Relaxed crystal structures

Cs2HfSeS2 (Cmcm), relaxed in r2SCAN:
{"group": "Cmcm", "cell": {"a": 12.795, "b": 9.499, "c": 6.839}, "sites": [["Cs", "8g", 0.1588, 0.1661, 0.25], ["Hf", "4c", 0, 0.5758, 0.25], ["Se", "4c", 0, 0.8372, 0.25], ["S", "8e", 0.3681, 0, 0]]}

K2HfS3 (C2/m), relaxed in r2SCAN:
{"group": "C2/m", "cell": {"a": 6.905, "b": 11.967, "c": 7.66, "beta": 107.99}, "sites": [["Hf", "4g", 0, 0.1682, 0], ["K", "2b", 0, 0.5, 0], ["K", "2c", 0, 0, 0.5], ["K", "4h", 0, 0.348, 0.5], ["S", "4i", 0.1838, 0, 0.1959], ["S", "8j", 0.2608, 0.3077, 0.2]]}

Cs2HfS3 (C2/m), relaxed in r2SCAN:
{"group": "C2/m", "cell": {"a": 14.585, "b": 7.376, "c": 10.309, "beta": 124.72}, "sites": [["Cs", "4i", 0.3178, 0.5, 0.1957], ["Cs", "4i", 0.0776, 0.5, 0.3603], ["Hf", "4i", 0.1194, 0, 0.1807], ["S", "4i", 0.2956, 0, 0.2255], ["S", "4i", 0.1226, 0, 0.4094], ["S", "4g", 0, 0.2433, 0]]}

K2BaHf2S6 (C2/m), relaxed in r2SCAN:
{"group": "C2/m", "cell": {"a": 6.82, "b": 12.103, "c": 7.762, "beta": 105.78}, "sites": [["Hf", "4g", 0, 0.1656, 0], ["Ba", "2b", 0, 0.5, 0], ["K", "4h", 0, 0.3432, 0.5], ["S", "4i", 0.1679, 0, 0.1992], ["S", "8j", 0.2503, 0.3041, 0.1943]]}

K2HfS3 (P63/mcm), relaxed in r2SCAN:
{"group": "P6_3/mcm", "cell": {"a": 6.893, "c": 14.554}, "sites": [["Hf", "4d", "1/3", "2/3", 0], ["K", "2b", 0, 0, 0], ["K", "6g", 0.6922, 0, 0.25], ["S", "12k", 0.3856, 0, 0.1]]}

Rb2HfS3 (C2/m), relaxed in r2SCAN:
{"group": "C2/m", "cell": {"a": 7.034, "b": 12.18, "c": 8.026, "beta": 107.61}, "sites": [["Hf", "4g", 0, 0.168, 0], ["Rb", "2b", 0, 0.5, 0], ["Rb", "2c", 0, 0, 0.5], ["Rb", "4h", 0, 0.3508, 0.5], ["S", "4i", 0.1696, 0, 0.1866], ["S", "8j", 0.2648, 0.3016, 0.1917]]}

Rb3NaHf2S6 (C2/m), relaxed in r2SCAN:
{"group": "C2/m", "cell": {"a": 6.785, "b": 11.762, "c": 7.91, "beta": 106.56}, "sites": [["Hf", "4g", 0, 0.1676, 0], ["Na", "2b", 0, 0.5, 0], ["Rb", "2c", 0, 0, 0.5], ["Rb", "4h", 0, 0.3451, 0.5], ["S", "4i", 0.196, 0, 0.1834], ["S", "8j", 0.2471, 0.3159, 0.1889]]}

K2HfS3 (Pnma), relaxed in r2SCAN:
{"group": "Pnma", "cell": {"a": 6.858, "b": 12.195, "c": 8.193}, "sites": [["K", "8d", 0.2239, 0.4133, 0.9057], ["Hf", "4c", 0.2794, 0.25, 0.3368], ["S", "4c", 0.3424, 0.25, 0.6159], ["S", "8d", 0.0138, 0.3888, 0.2767]]}

K2HfS3 (Fddd), relaxed in r2SCAN:
{"group": "Fddd", "origin": 2, "cell": {"a": 8.611, "b": 11.592, "c": 23.677}, "sites": [["Hf", "16g", 0.125, 0.125, 0.71], ["K", "16g", 0.125, 0.125, 0.0505], ["K", "16g", 0.125, 0.125, 0.8819], ["S", "16e", 0.8131, 0.125, 0.125], ["S", "32h", 0.6463, 0.3505, 0.0301]]}

K2HfS3 (Cmc21), relaxed in r2SCAN:
{"group": "Cmc2_1", "cell": {"a": 12.223, "b": 8.277, "c": 6.829}, "sites": [["K", "8b", 0.1607, 0.6579, 0.24], ["Hf", "4a", 0, 0.0877, 0.2765], ["S", "4a", 0, 0.3644, 0.3367], ["S", "8b", 0.1385, 0.0223, 0.0115]]}

K2HfS3 (C2/c), relaxed in r2SCAN:
{"group": "C2/c", "cell": {"a": 6.908, "b": 11.961, "c": 14.768, "beta": 99.22}, "sites": [["Hf", "4e", 0, 0.4191, 0.25], ["Hf", "4e", 0, 0.7508, 0.25], ["K", "4e", 0, 0.0866, 0.25], ["K", "8f", 0.2283, 0.0764, -0.0001], ["K", "4d", 0.25, 0.25, 0.5], ["S", "8f", 0.1584, 0.278, 0.1503], ["S", "8f", 0.0811, 0.5855, 0.15], ["S", "8f", 0.1579, 0.894, 0.1518]]}
